Relaxed surfaces of HfPb3O8 (P2)

Miller indices refer to the conventional cell with roughly a = 5.0 Å, b = 5.9 Å, c = 5.4 Å, beta = 90.2°. A slab's termination, or an adsorbate's site, needn't be the most stable one. Unless it was free, the lattice is the bulk crystal's, which may come from another functional.

A (100) slab with H added as an adsorbate (1 H, 4 Hf, 32 O and 12 Pb atoms, net moment 1 μB), relaxed in r2SCAN with the first 14 atoms held:
49
Lattice="5.392 0 0 0 11.8006 0 0 0 25.037" pbc="T T F"
Pb 0.447 6.854 6.129
Pb 2.7 9.988 6.15
O 1.828 8.221 7.223
O 4.546 9.815 7.235
O 4.711 3.296 7.447
O 4.479 1.04 7.498
O 1.447 5.429 7.549
O 4.357 6.29 7.648
O 1.703 11.348 7.625
O 5.313 2.091 7.818
Pb 2.643 6.929 8.705
Hf 0.05 10.718 8.685
Hf 5.344 4.842 8.813
Pb 2.673 1.076 8.868
O 3.755 11.242 9.817
O 0.89 0.575 9.911
O 3.651 5.32 9.933
O 0.903 6.437 9.942
O 0.94 9.445 9.976
O 3.703 2.478 10.123
O 0.982 3.57 10.065
O 3.606 8.29 10.064
Pb 5.376 7.83 11.236
Pb 2.693 9.955 11.2
Pb 0.036 1.952 11.293
Pb 2.703 4.054 11.329
O 4.5 9.573 12.318
O 1.781 2.39 12.465
O 4.497 3.603 12.503
O 1.705 8.363 12.512
O 4.489 0.588 12.61
O 1.748 11.189 12.647
O 1.672 5.272 12.727
O 4.546 6.518 12.688
Pb 2.727 6.929 13.701
Hf 5.343 10.865 13.702
Pb 2.725 1.066 13.859
Hf 5.373 4.787 13.893
O 1.075 0.337 14.92
O 3.71 5.435 14.916
O 3.634 8.767 14.909
O 4.937 8.885 14.868
O 1.018 6.478 15.002
O 3.999 11.568 15.036
H 0.447 7.265 15.093
O 3.473 2.488 15.245
O 0.721 3.593 15.278
Pb 5.127 1.425 16.302
Pb 2.551 4.167 16.356

A (100) slab with H added as an adsorbate (1 H, 4 Hf, 32 O and 12 Pb atoms, net moment 1 μB), relaxed in r2SCAN with the first 14 atoms held:
49
Lattice="5.392 0 0 0 11.8006 0 0 0 25.037" pbc="T T F"
Pb 0.447 6.854 6.129
Pb 2.7 9.988 6.15
O 1.828 8.221 7.223
O 4.546 9.815 7.235
O 4.711 3.296 7.447
O 4.479 1.04 7.498
O 1.447 5.429 7.549
O 4.357 6.29 7.648
O 1.703 11.348 7.625
O 5.313 2.091 7.818
Pb 2.643 6.929 8.705
Hf 0.05 10.718 8.685
Hf 5.344 4.842 8.813
Pb 2.673 1.076 8.868
O 3.778 11.257 9.817
O 0.871 0.611 9.891
O 3.616 5.298 9.919
O 0.904 6.428 9.928
O 3.624 8.317 10.006
O 0.935 9.443 9.954
O 3.615 2.438 10.247
O 0.9 3.615 10.171
Pb 2.751 9.941 11.137
Pb 5.348 7.788 11.193
Pb 5.388 1.904 11.37
Pb 2.63 4.142 11.417
O 4.458 9.414 12.437
O 4.318 6.496 12.55
O 1.572 8.474 12.451
O 1.776 11.201 12.478
O 1.707 2.469 12.58
O 4.388 3.59 12.608
O 4.595 0.469 12.71
O 1.563 5.519 12.761
Pb 2.799 0.973 13.694
Hf 5.27 4.922 13.821
Pb 2.75 7.252 13.802
Hf 0.468 10.227 13.813
O 5.153 8.053 14.686
O 0.544 7.014 14.764
O 2.163 9.208 14.827
O 1.259 0.105 14.854
O 3.57 5.548 14.897
H 2.969 9.779 14.987
O 4.335 10.761 15.037
O 3.565 2.05 15.338
O 0.766 4.026 15.291
Pb 5.043 0.607 16.314
Pb 2.681 3.966 16.271

A (100) slab (4 Hf, 32 O and 12 Pb atoms), relaxed in r2SCAN with the first 14 atoms held:
48
Lattice="5.392 0 0 0 11.8006 0 0 0 25.037" pbc="T T F"
Pb 0.447 6.854 6.129
Pb 2.7 9.988 6.15
O 1.828 8.221 7.223
O 4.546 9.815 7.235
O 4.711 3.296 7.447
O 4.479 1.04 7.498
O 1.447 5.429 7.549
O 4.357 6.29 7.648
O 1.703 11.348 7.625
O 5.313 2.091 7.818
Pb 2.643 6.929 8.705
Hf 0.05 10.718 8.685
Hf 5.344 4.842 8.813
Pb 2.673 1.076 8.868
O 3.764 11.247 9.827
O 0.886 0.588 9.905
O 3.644 5.316 9.941
O 0.903 6.434 9.924
O 3.641 8.323 10.019
O 0.937 9.462 9.972
O 0.95 3.578 10.103
O 3.683 2.466 10.159
Pb 5.372 7.824 11.21
Pb 2.712 9.956 11.187
Pb 0.027 1.926 11.328
Pb 2.684 4.059 11.351
O 1.715 8.364 12.378
O 4.447 9.477 12.434
O 1.755 2.425 12.521
O 4.491 0.536 12.612
O 4.46 3.561 12.565
O 4.514 6.486 12.634
O 1.753 11.217 12.595
O 1.637 5.35 12.713
Pb 2.729 6.978 13.675
Hf 0.05 10.746 13.719
Pb 2.752 1.029 13.834
Hf 5.349 4.814 13.852
O 0.086 7.996 14.712
O 1.036 0.391 14.889
O 3.701 5.445 14.916
O 0.918 6.949 15.042
O 3.945 11.328 14.986
O 0.679 9.202 15.09
O 3.57 2.319 15.317
O 0.858 3.917 15.303
Pb 4.946 0.946 16.411
Pb 2.702 4.088 16.39
